Relaxed point defects in TiN4O12 (P21/c)

Each is one defect in a periodic cell, named by the atoms that it adds and removes. Nearby atoms may have rearranged, and its site needn't be the most stable one. Unless it was free, the lattice is the bulk crystal's, which may come from another functional.

Si in place of one N atom (N31O96SiTi8, charge -1), loosely relaxed in r2SCAN+rVV10:
136
Lattice="-5.7392 0 8.2086 -9.4718 0 -8.2871 0 -13.2315 0" pbc="T T T"
O -9.687 -3.162 -6.922
O -10.223 -11.432 -6.467
O -8.192 -0.239 -6.247
N -10.989 -5.966 -6.011
N -7.562 -0.874 -5.45
O -11.433 -12.744 -5.286
O -6.733 -3.775 -5.171
O -9.456 -9.415 -5.075
O -10.959 -6.735 -5.098
O -6.56 -9.49 -4.764
O -8.344 -5.234 -4.773
N -5.479 -10.003 -4.711
Ti -10.796 -10.925 -4.522
O -11.95 -2.368 -4.531
N -7.631 -4.341 -4.41
O -8.092 -1.406 -4.37
O -9.001 -11.792 -3.939
O -5.146 -10.933 -3.871
N -9.475 -8.888 -3.903
Ti -6.322 -2.292 -3.795
O -10.517 -3.732 -3.558
N -11.596 -3.211 -3.623
O -8.764 -7.994 -3.53
O -6.12 -6.5 -3.235
O -7.66 -3.794 -3.242
O -10.361 -9.469 -3.136
O -5.627 -0.513 -3.015
N -9.526 -12.352 -2.878
O -3.184 -12.151 -2.765
O -10.785 -12.118 -2.79
O -4.973 -3.495 -2.769
O -12.565 -3.439 -2.777
O -13.071 -8.334 -2.45
O -5.447 -8.398 -2.334
N -6.091 -7.275 -2.324
O -11.059 -6.368 -2.185
O -8.892 -12.997 -2.087
O -3.459 -6.402 -2.109
O -6.903 -1.783 -1.857
N -6.242 -0.669 -1.876
N -13.827 -0.619 -1.857
O -7.36 -10.109 -1.4
N -10.438 -5.743 -1.376
O -9.165 -5.54 -1.414
N -2.829 -5.762 -1.315
O -14.333 -7.149 -1.189
O -6.698 -7.098 -1.184
O -12.272 -10.314 -1.129
O -9.528 -2.841 -1.05
O -6.204 -13.119 -0.972
O -4.703 -10.394 -0.953
O -1.965 -2.862 -1.023
O -13.788 -13.091 -0.931
O -9.436 -10.33 -0.668
O -1.884 -10.336 -0.657
O -11.187 -1.42 -0.709
N -8.347 -9.845 -0.578
N -0.791 -9.817 -0.587
O -3.571 -1.396 -0.623
O -14.831 -4.232 -0.476
Ti -13.58 -9.017 -0.442
Ti -6.036 -8.89 -0.394
O -7.225 -4.231 -0.41
O -10.975 -5.16 -0.332
O -3.358 -5.203 -0.253
N -10.469 -2.296 -0.319
N -2.864 -2.296 -0.262
O -11.843 -7.965 0.14
N -4.73 -10.943 0.21
O -4.253 -8.023 0.206
Si -12.22 -11.099 0.268
O -7.981 -9.003 0.331
O -0.437 -9.002 0.327
Ti -9.189 -4.356 0.307
Ti -1.567 -4.362 0.349
N -14.46 -3.402 0.436
N -6.868 -3.4 0.509
O -13.374 -2.897 0.505
O -4.029 -11.85 0.566
O -5.783 -2.89 0.585
O -10.533 -2.852 0.842
O -11.253 -12.081 0.922
O -2.903 -2.85 0.901
O -8.848 -0.303 0.948
O -5.618 -10.37 0.982
O -13.435 -10.303 0.981
O -1.394 -0.122 0.95
O -8.526 -6.139 1.102
O -0.91 -6.141 1.136
N -12.395 -7.41 1.185
O -13.634 -7.67 1.287
O -6.048 -7.706 1.337
N -4.788 -7.46 1.261
O -7.836 -3.168 1.352
O -8.382 -11.526 1.732
N -8.891 -12.72 1.818
N -1.37 -12.564 1.852
O -4.169 -6.803 2.05
O -11.767 -6.731 1.969
O -6.248 -0.143 2.013
N -9.143 -5.962 2.237
O -9.784 -4.837 2.242
O -2.161 -4.839 2.283
O -10.22 -9.689 2.724
O -12.048 -1.141 2.677
O -2.644 -9.671 2.78
O -4.386 -1.051 2.76
N -5.645 -0.797 2.816
O -9.403 -12.916 2.995
O -7.577 -9.517 3.117
O -4.803 -3.719 3.12
O -9.116 -6.732 3.15
O -4.73 -9.483 3.491
O -6.43 -5.172 3.482
N -3.641 -9.977 3.574
Ti -8.928 -11.022 3.661
O -10.114 -2.436 3.671
N -5.729 -4.275 3.859
O -6.196 -1.352 3.866
O -7.125 -11.803 4.33
N -7.647 -8.94 4.269
O -3.296 -10.863 4.441
Ti -4.427 -2.227 4.489
O -6.969 -8.014 4.62
N -9.747 -3.26 4.589
O -8.66 -3.762 4.662
O -8.547 -9.508 5.024
O -5.796 -3.71 5.015
O -4.339 -6.4 5.088
O -3.738 -0.449 5.298
N -7.659 -12.361 5.384
N -4.271 -7.247 5.95
O -7.029 -12.993 6.189
O -5.028 -1.726 6.425
O -5.581 -10.062 6.761
O -7.308 -5.53 6.818

Si in place of one N atom (N31O96SiTi8, charge +1), loosely relaxed in r2SCAN+rVV10:
136
Lattice="-5.7392 0 8.2086 -9.4718 0 -8.2871 0 -13.2315 0" pbc="T T T"
N -8.87 -3.255 -7.68
O -7.979 -7.868 -6.811
O -9.843 -3.082 -6.832
O -10.241 -11.472 -6.479
O -7.834 -12.964 -6.432
N -11.022 -5.918 -5.977
N -7.272 -0.586 -5.645
O -11.425 -12.768 -5.254
O -6.664 -3.605 -5.333
O -9.433 -9.484 -5.112
O -10.952 -6.687 -5.064
O -6.535 -9.694 -5.028
O -8.268 -5.09 -4.984
O -7.972 -1.089 -4.73
N -7.596 -4.179 -4.606
Ti -10.8 -10.929 -4.532
O -11.96 -2.347 -4.38
O -9.014 -11.812 -3.95
N -9.43 -8.917 -3.953
O -5.052 -10.911 -3.939
Ti -6.232 -2.215 -3.912
O -8.684 -8.042 -3.615
O -10.659 -3.894 -3.49
N -11.692 -3.292 -3.537
O -7.684 -3.607 -3.448
O -6.154 -6.455 -3.282
O -10.341 -9.443 -3.176
O -5.618 -0.427 -3.157
N -9.544 -12.365 -2.889
O -4.982 -3.443 -2.872
O -10.791 -12.072 -2.783
O -12.709 -3.515 -2.745
O -13.141 -0.359 -2.7
O -5.563 -8.404 -2.426
N -6.128 -7.24 -2.378
O -13.151 -8.652 -2.201
O -8.933 -13.06 -2.125
O -10.925 -6.65 -2.124
O -3.462 -6.381 -2.116
O -6.886 -1.731 -2.026
N -6.241 -0.603 -2.014
N -13.827 -0.626 -1.68
O -7.479 -10.093 -1.409
N -10.341 -5.937 -1.359
O -9.086 -5.652 -1.421
N -2.862 -5.736 -1.305
O -1.6 -5.481 -1.348
O -14.296 -7.132 -1.203
O -6.666 -7.033 -1.21
O -9.463 -2.982 -1.174
O -6.218 -13.073 -1.101
O -11.262 -1.72 -1.115
O -4.827 -10.407 -1.023
O -2.048 -2.809 -0.977
O -13.85 -13.173 -0.63
O -9.541 -10.262 -0.623
N -8.443 -9.789 -0.576
N -10.494 -2.468 -0.566
O -3.649 -1.334 -0.586
O -2.185 -10.071 -0.452
N -1.078 -9.619 -0.452
Ti -6.104 -8.864 -0.452
O -7.201 -4.207 -0.401
O -14.911 -4.099 -0.392
Ti -13.89 -8.989 -0.305
O -10.915 -5.337 -0.344
O -3.421 -5.186 -0.252
N -2.964 -2.251 -0.226
O -11.268 -12.711 0.006
O -13.468 -10.733 0.131
O -4.286 -8.035 0.116
N -4.806 -10.923 0.158
O -12.008 -8.235 0.158
O -8.046 -8.922 0.297
Ti -9.174 -4.417 0.273
Ti -1.67 -4.314 0.388
Si -12.692 -12.087 0.471
O -4.096 -11.828 0.504
O -0.561 -8.956 0.545
N -6.919 -3.34 0.511
O -10.607 -2.903 0.637
O -13.557 -2.67 0.599
O -5.877 -2.749 0.599
O -3.038 -2.828 0.924
O -5.647 -10.317 0.952
O -8.755 -0.193 0.983
O -1.363 -0.211 1.011
N -12.449 -7.645 1.228
N -4.785 -7.481 1.191
O -8.471 -6.122 1.166
O -0.916 -6.054 1.178
O -11.271 -11.735 1.254
O -6.05 -7.684 1.284
O -7.919 -3.167 1.335
O -8.283 -11.414 1.766
N -8.759 -12.619 1.867
N -1.367 -12.62 1.883
O -11.78 -6.976 1.962
O -4.13 -6.868 1.989
O -6.162 -0.027 2.107
O -9.865 -4.85 2.188
N -9.163 -5.94 2.258
O -2.265 -4.835 2.31
O -11.82 -0.929 2.466
O -10.114 -9.576 2.737
O -2.665 -9.709 2.768
O -4.326 -0.963 2.888
N -5.585 -0.676 2.925
O -9.215 -12.833 3.064
O -7.501 -9.381 3.12
O -9.154 -6.677 3.198
O -4.839 -3.604 3.164
N -11.135 -10.029 3.385
O -4.724 -9.475 3.542
O -6.392 -5.143 3.514
N -3.64 -9.977 3.598
O -10.033 -2.395 3.602
Ti -8.803 -10.894 3.699
N -5.749 -4.212 3.897
O -6.155 -1.207 3.983
N -7.572 -8.789 4.265
O -6.994 -11.644 4.396
O -3.272 -10.849 4.483
N -9.71 -3.242 4.52
Ti -4.446 -2.181 4.549
O -6.91 -7.845 4.594
O -8.649 -3.778 4.629
O -8.45 -9.368 5.042
O -4.104 -6.762 5.026
O -5.845 -3.645 5.051
N -7.531 -12.174 5.461
O -8.801 -11.998 5.496
N -4.2 -7.457 5.998
O -6.896 -12.75 6.308
O -5.095 -1.65 6.53
O -5.967 -9.749 6.787

Si in place of one N atom (N31O96SiTi8, atomic moments summing to 0.8 μB), loosely relaxed in r2SCAN+rVV10:
136
Lattice="-5.7392 0 8.2086 -9.4718 0 -8.2871 0 -13.2315 0" pbc="T T T"
N -8.804 -3.317 -7.621
O -9.772 -3.15 -6.765
O -10.564 -11.422 -6.559
O -8.05 -0.041 -6.198
N -11.001 -5.96 -5.919
N -7.471 -0.755 -5.417
O -11.038 -12.998 -5.197
O -9.429 -9.494 -5.185
O -6.682 -3.718 -5.139
O -6.576 -9.707 -5.049
O -10.945 -6.722 -5.002
O -8.295 -5.182 -4.775
Ti -10.767 -10.969 -4.578
N -7.602 -4.28 -4.399
O -11.927 -2.377 -4.355
O -8.051 -1.334 -4.405
N -9.4 -8.949 -4.018
O -8.946 -11.769 -3.948
O -5.087 -10.901 -3.942
Ti -6.291 -2.245 -3.756
O -8.667 -8.056 -3.688
O -10.609 -3.858 -3.385
N -11.63 -3.241 -3.438
O -6.098 -6.455 -3.305
O -10.259 -9.515 -3.21
O -7.672 -3.722 -3.236
O -5.612 -0.476 -2.955
N -9.464 -12.334 -2.895
O -10.728 -12.111 -2.812
O -4.972 -3.474 -2.729
O -13.103 -0.296 -2.728
O -12.613 -3.363 -2.578
O -13.129 -8.374 -2.504
O -5.52 -8.402 -2.441
N -6.091 -7.241 -2.402
O -8.831 -12.976 -2.098
O -10.924 -6.54 -2.114
O -3.411 -6.388 -2.088
O -6.887 -1.768 -1.821
N -6.227 -0.652 -1.818
N -13.786 -0.505 -1.695
O -12.532 -10.541 -1.466
O -7.432 -10.104 -1.457
N -10.354 -5.854 -1.317
N -2.809 -5.75 -1.271
O -9.094 -5.581 -1.341
O -1.547 -5.505 -1.309
O -14.272 -7.136 -1.193
O -6.653 -7.038 -1.243
O -4.769 -10.385 -1.059
O -9.523 -2.889 -1.008
O -6.188 -13.12 -0.9
O -1.982 -2.825 -0.903
O -11.208 -1.491 -0.752
O -13.807 -12.968 -0.685
O -2.059 -10.123 -0.742
N -0.939 -9.677 -0.69
O -9.479 -10.351 -0.649
N -8.397 -9.839 -0.615
Ti -13.686 -9.096 -0.562
Ti -6.08 -8.87 -0.482
O -3.608 -1.379 -0.51
O -10.944 -5.27 -0.301
O -7.227 -4.197 -0.284
O -14.869 -4.141 -0.348
N -10.494 -2.356 -0.32
Si -12.778 -11.523 -0.245
O -3.372 -5.204 -0.219
N -2.909 -2.288 -0.155
O -11.845 -8.294 0.018
N -4.748 -10.907 0.117
O -4.275 -8.038 0.138
O -0.494 -8.938 0.249
O -8.021 -8.963 0.259
O -11.435 -12.185 0.391
Ti -9.206 -4.39 0.374
Ti -1.613 -4.357 0.446
O -4.011 -11.786 0.473
N -6.932 -3.356 0.646
O -13.758 -10.629 0.653
O -13.483 -2.754 0.66
O -10.603 -2.898 0.841
O -5.871 -2.802 0.756
O -5.626 -10.336 0.902
O -8.804 -0.268 0.867
O -1.341 -0.239 0.944
O -2.982 -2.875 0.991
N -12.329 -7.722 1.086
O -13.582 -7.93 1.215
N -4.806 -7.479 1.196
O -8.51 -6.136 1.207
O -0.899 -6.112 1.235
O -6.073 -7.691 1.258
O -7.932 -3.166 1.464
N -8.821 -12.678 1.738
O -8.223 -11.531 1.68
N -1.339 -12.696 1.861
O -11.659 -7.081 1.86
O -4.179 -6.853 2.005
O -6.095 -0.078 2.091
N -9.186 -5.981 2.311
O -9.877 -4.886 2.283
O -2.224 -4.862 2.364
O -10.209 -9.848 2.501
O -11.961 -1.037 2.73
O -9.431 -12.823 2.879
O -2.559 -9.447 2.948
O -4.252 -0.97 2.919
N -5.516 -0.697 2.93
O -7.54 -9.469 3.013
O -9.169 -6.748 3.228
N -11.201 -10.123 3.305
O -4.773 -3.645 3.283
O -4.715 -9.556 3.409
N -3.606 -10.003 3.456
Ti -8.863 -10.967 3.592
O -6.396 -5.1 3.66
O -10.082 -2.398 3.731
O -3.303 -11.137 4.036
N -5.718 -4.19 4.025
O -6.091 -1.216 3.992
N -7.623 -8.868 4.153
O -7.066 -11.74 4.291
O -6.935 -7.952 4.501
N -9.735 -3.237 4.645
Ti -4.387 -2.162 4.604
O -8.652 -3.746 4.728
O -8.552 -9.404 4.901
O -4.231 -6.355 5.107
O -5.804 -3.583 5.16
N -7.611 -12.251 5.363
O -8.88 -12.07 5.387
N -4.231 -7.233 5.937
O -6.983 -12.816 6.219
O -5.777 -9.934 6.603
O -5.03 -1.538 6.605

Si in place of one N atom (N31O96SiTi8, charge +2, atomic moments summing to 0.9 μB), loosely relaxed in r2SCAN+rVV10:
136
Lattice="-5.7392 0 8.2086 -9.4718 0 -8.2871 0 -13.2315 0" pbc="T T T"
N -8.869 -3.261 -7.656
O -7.976 -7.853 -6.806
O -9.842 -3.09 -6.811
O -10.234 -11.452 -6.479
O -7.84 -12.921 -6.446
N -11.033 -5.922 -5.951
N -7.28 -0.592 -5.669
O -11.47 -12.709 -5.257
O -6.657 -3.614 -5.303
O -9.438 -9.445 -5.112
O -6.555 -9.792 -5.023
O -10.972 -6.685 -5.034
O -8.247 -5.11 -4.936
O -7.977 -1.083 -4.767
N -7.579 -4.196 -4.565
Ti -10.801 -10.883 -4.531
O -11.921 -2.334 -4.485
O -9.005 -11.804 -3.971
N -9.425 -8.88 -3.95
Ti -6.2 -2.255 -3.88
O -5.037 -10.845 -3.814
O -8.682 -8.002 -3.621
O -10.559 -3.803 -3.552
N -11.608 -3.237 -3.605
O -7.655 -3.621 -3.405
O -6.157 -6.419 -3.252
O -10.324 -9.415 -3.163
O -5.638 -0.43 -3.193
N -9.537 -12.347 -2.913
O -4.943 -3.443 -2.851
O -10.784 -12.043 -2.787
O -12.606 -3.466 -2.787
O -13.116 -0.302 -2.682
O -5.555 -8.376 -2.419
N -6.136 -7.219 -2.362
O -8.934 -13.056 -2.153
O -13.18 -8.583 -2.217
O -10.988 -6.577 -2.11
O -3.45 -6.375 -2.121
O -6.867 -1.73 -2.022
N -6.241 -0.589 -2.033
N -13.808 -0.677 -1.731
O -7.477 -10.076 -1.42
O -9.126 -5.619 -1.412
N -10.383 -5.893 -1.335
N -2.85 -5.739 -1.304
O -1.585 -5.494 -1.336
O -14.323 -7.088 -1.18
O -6.694 -7.038 -1.197
O -6.213 -13.043 -1.137
O -9.558 -2.967 -1.119
O -4.809 -10.393 -1.013
O -2 -2.817 -0.966
O -11.282 -1.624 -0.885
O -9.506 -10.339 -0.581
N -8.422 -9.82 -0.557
O -3.615 -1.346 -0.623
O -13.888 -0.045 -0.599
O -2.17 -10.098 -0.437
N -1.076 -9.62 -0.445
Ti -6.09 -8.852 -0.441
O -7.228 -4.201 -0.414
O -14.897 -4.113 -0.362
N -10.516 -2.441 -0.427
Ti -13.918 -8.927 -0.322
O -10.935 -5.32 -0.291
O -3.413 -5.187 -0.254
O -11.323 -12.461 -0.2
N -2.936 -2.259 -0.241
O -13.494 -10.71 0.102
O -4.284 -8.021 0.123
N -4.805 -10.918 0.165
O -12.014 -8.247 0.16
Si -12.927 -12.15 0.335
O -8.038 -8.958 0.32
Ti -9.172 -4.439 0.308
Ti -1.669 -4.336 0.4
O -4.107 -11.833 0.509
O -0.573 -8.933 0.545
N -6.926 -3.34 0.497
O -5.883 -2.751 0.567
O -13.56 -2.663 0.62
O -10.58 -2.915 0.762
O -3.035 -2.835 0.908
O -11.299 -11.857 1.046
O -5.65 -10.316 0.958
O -1.386 -0.188 1.029
O -8.83 -0.145 0.959
N -12.436 -7.668 1.247
N -4.788 -7.474 1.2
O -8.485 -6.16 1.154
O -0.917 -6.062 1.211
O -6.052 -7.681 1.297
O -7.908 -3.171 1.346
O -8.182 -11.444 1.814
N -8.793 -12.578 1.855
N -1.389 -12.585 1.89
O -11.748 -7.046 2
O -4.134 -6.862 1.999
O -6.193 -0.096 2.081
O -9.83 -4.89 2.234
N -9.149 -5.994 2.266
O -2.275 -4.837 2.326
O -11.836 -0.923 2.4
O -10.15 -9.769 2.648
O -2.677 -9.695 2.763
O -4.322 -1.014 2.811
N -5.583 -0.729 2.883
O -9.38 -12.742 3.01
O -4.833 -3.672 3.09
O -7.502 -9.378 3.159
O -9.135 -6.754 3.186
N -11.151 -10.108 3.408
O -4.733 -9.455 3.544
O -6.389 -5.197 3.491
N -3.647 -9.949 3.605
O -10.011 -2.39 3.611
Ti -8.783 -10.885 3.75
N -5.725 -4.281 3.862
O -6.11 -1.257 3.969
N -7.58 -8.784 4.303
O -6.983 -11.702 4.383
Ti -4.401 -2.27 4.427
O -3.265 -10.798 4.507
N -9.675 -3.228 4.534
O -6.921 -7.844 4.638
O -8.608 -3.747 4.643
O -4.164 -6.684 5.04
O -5.77 -3.724 5.021
O -8.471 -9.36 5.073
N -7.514 -12.218 5.459
O -8.781 -12.027 5.516
N -4.238 -7.392 6.002
O -6.872 -12.795 6.299
O -5.027 -1.709 6.453
O -5.967 -9.743 6.79

Si in place of one N atom (N31O96SiTi8, charge +3), loosely relaxed in r2SCAN+rVV10:
136
Lattice="-5.7392 0 8.2086 -9.4718 0 -8.2871 0 -13.2315 0" pbc="T T T"
O -7.894 -7.866 -6.875
O -9.746 -3.088 -6.891
O -10.081 -11.518 -6.309
O -7.963 -13.18 -6.109
N -10.999 -5.948 -6.05
N -7.406 -0.714 -5.374
O -10.994 -6.744 -5.154
O -6.726 -3.779 -5.201
O -9.332 -9.631 -4.946
O -8.341 -5.234 -4.805
O -6.618 -9.715 -4.72
Ti -10.942 -10.799 -4.62
N -5.499 -10.133 -4.613
O -11.976 -2.332 -4.633
N -7.646 -4.325 -4.446
O -7.96 -1.237 -4.311
N -9.574 -8.805 -3.954
Ti -6.271 -2.328 -3.821
O -10.538 -3.708 -3.676
N -11.617 -3.192 -3.737
O -5.066 -10.825 -3.61
O -8.797 -7.975 -3.575
O -10.727 -9.045 -3.427
O -6.118 -6.494 -3.314
O -7.702 -3.751 -3.293
O -10.45 -11.69 -3.053
O -5.404 -0.635 -2.953
O -12.593 -3.44 -2.901
O -4.97 -3.528 -2.766
O -3.083 -12.03 -2.601
O -13.355 -8.205 -2.475
O -5.307 -8.323 -2.37
N -6.073 -7.267 -2.413
O -11.172 -6.414 -2.2
O -3.36 -6.426 -2.126
O -8.353 -12.582 -1.854
O -6.868 -1.772 -1.871
N -6.089 -0.743 -1.86
N -13.824 -0.634 -1.932
Si -9.935 -11.818 -1.573
O -7.371 -10.106 -1.584
O -9.248 -5.63 -1.462
O -12.237 -10.164 -1.38
N -10.517 -5.823 -1.387
O -6.777 -7.176 -1.31
N -2.762 -5.754 -1.333
O -9.635 -2.981 -1.103
O -9.244 -0.08 -1.067
O -6.029 -13.185 -0.95
O -13.78 -13.108 -1
O -14.295 -6.937 -1.042
O -1.96 -2.803 -1.028
O -4.502 -10.235 -0.924
O -9.428 -10.386 -0.749
N -8.229 -9.844 -0.725
O -11.221 -1.505 -0.703
O -3.546 -1.327 -0.622
O -1.708 -10.545 -0.482
N -0.658 -9.979 -0.467
Ti -13.691 -8.772 -0.522
O -7.276 -4.347 -0.468
O -11.271 -11.901 -0.42
N -12.156 -10.929 -0.395
Ti -5.858 -8.768 -0.448
O -14.816 -4.113 -0.446
O -11.022 -5.289 -0.303
O -3.317 -5.202 -0.286
N -10.513 -2.426 -0.339
N -2.864 -2.252 -0.269
O -11.872 -8.152 0.144
N -4.741 -10.895 0.165
O -8.002 -9.052 0.193
O -4.205 -7.925 0.287
Ti -9.213 -4.485 0.289
Ti -1.555 -4.311 0.335
O -0.302 -9.101 0.422
N -6.92 -3.481 0.421
N -14.501 -3.269 0.478
O -5.84 -2.965 0.483
O -4.103 -11.808 0.585
O -12.874 -10.769 0.589
O -13.444 -2.706 0.562
O -5.793 -10.383 0.78
O -10.57 -2.949 0.828
O -2.938 -2.826 0.877
O -8.587 -6.283 1.051
O -0.872 -6.1 1.121
O -1.34 -0.165 1.062
O -9.186 -0.403 1.225
N -12.367 -7.641 1.259
O -6.085 -7.595 1.256
N -4.825 -7.344 1.307
O -7.895 -3.224 1.255
O -8.463 -11.634 1.825
N -1.407 -12.561 1.909
O -6.355 -0.185 1.936
N -9.056 -12.743 2.049
O -11.716 -7.06 2.07
O -4.265 -6.702 2.138
N -9.158 -6.089 2.211
O -9.792 -4.961 2.227
O -2.191 -4.839 2.249
O -2.777 -9.692 2.55
O -10.301 -9.94 2.71
O -11.93 -1.119 2.688
O -4.455 -1.035 2.661
N -5.718 -0.805 2.743
O -2.261 -12.538 2.886
O -4.867 -3.697 3.013
O -7.624 -9.478 3.099
O -9.109 -6.854 3.127
O -9.527 -12.855 3.235
O -4.852 -9.385 3.252
N -3.767 -9.876 3.391
O -6.5 -5.133 3.385
O -10.078 -2.537 3.645
Ti -8.879 -10.95 3.842
N -5.784 -4.241 3.762
O -6.233 -1.34 3.818
N -7.557 -8.873 4.239
O -7.109 -11.848 4.329
O -3.423 -10.638 4.37
Ti -4.442 -2.205 4.391
O -6.849 -7.944 4.493
N -9.731 -3.34 4.59
O -8.657 -3.862 4.687
O -5.828 -3.699 4.924
O -8.365 -9.432 5.11
O -4.475 -6.171 5.189
O -3.717 -0.443 5.233
N -7.584 -12.348 5.448
N -4.399 -7.033 6
O -6.939 -12.999 6.216
O -5.031 -1.728 6.337
O -7.246 -5.482 6.806
O -5.445 -10.157 6.861
